Orthorhombic Bi2TeO6 from first principles

Bi2TeO6 was modelled from Bi2SeO6 (Ccce; itself a constructed crystal) by replacing Se by Te.

Method
The geometry is from r2SCAN (our DFT code, 500 eV cutoff) under symmetry constraints. Single-point runs followed with G0W0@HSE06 (VASP) and the hybrid DD-RSH-CAM+SOC (our DFT code). Values from PBEsol (our DFT code) follow a separate relaxation.

Computing times, on virtual CPUs of a shared AMD EPYC server
Method | k-points | One run
r2SCAN (our DFT code) | 4×4×4 | 72 s on 1 CPU
PBEsol (our DFT code) | 4×4×4 | 48 s on 1 CPU
r2SCAN+D4 (our DFT code) | 4×4×4 | 72 s on 1 CPU
HSE06 (VASP) | 2×2×2 | not given
DD-RSH-CAM+SOC (our DFT code) | 2×2×2 | 5.2 min on 2 CPUs
G0W0@HSE06 (VASP) | 2×2×2 | not given
evGW@r2SCAN (VASP) | 2×2×2 | not given
One run is the wall time to compute the 18-atom cell from scratch, at fixed geometry with those k-points, plus any analysis of its bands, orbitals and charges, which differs between methods. One run of DD-RSH-CAM+SOC (our DFT code) leaves out the run for its permittivity.

The G0W0@HSE06 gap is rough, as its basis and k-mesh aren't fully converged. DD-RSH-CAM is a range-separated dielectric-dependent hybrid on PBE, with full exact exchange at short range and a share 1/ε∞ at long range. Its range is here the published mean, and isn't fitted. By the cell's electronic permittivity in r2SCAN, 1/ε∞ is 18.3%.

Properties
Property | Method and value
Band gap (eV) | r2SCAN gives 1.97, G0W0@HSE06 gives 3.28, PBEsol gives 1.35, DD-RSH-CAM+SOC gives 3.29
Formation energy (eV/atom) | r2SCAN gives −1.160, PBEsol gives −1.134
Volume per atom (Å³) | r2SCAN gives 14.42, PBEsol gives 14.27
Bulk modulus (GPa) | PBEsol gives 115
Harmonic-mean electron mass (m_e) | r2SCAN gives 0.520, PBEsol gives 0.527
Harmonic-mean hole mass (m_e) | r2SCAN gives 1.81, PBEsol gives 1.75
Long-wavelength refractive index | r2SCAN gives 2.34, PBEsol gives 2.50
Shear modulus (GPa) | PBEsol gives 35

In r2SCAN the gap is indirect; the valence edge is mainly O p and Bi s; the conduction edge is mainly Bi p and O p. evGW@r2SCAN tends to overestimate gaps. The self-consistent evGW@r2SCAN in the program VASP gives a band gap of 3.25 eV.

Stability
At 0 K, r2SCAN finds it unstable, with imaginary vibration at the zone centre (down to 57i cm⁻¹).

Structure
Orthorhombic, Ccce (No. 68, origin choice 1), with a = 5.657 Å, b = 16.177 Å, c = 5.673 Å
O 8h (1/4, 1/4, 0.240), 16i (0.326, 0.0742, 0.327)
Te 4a (0, 0, 0)
Bi 8f (0, 0.3256, 0)

Bi has 8 O at 2.31 to 2.65 Å; Te has 4 O at 1.84 Å.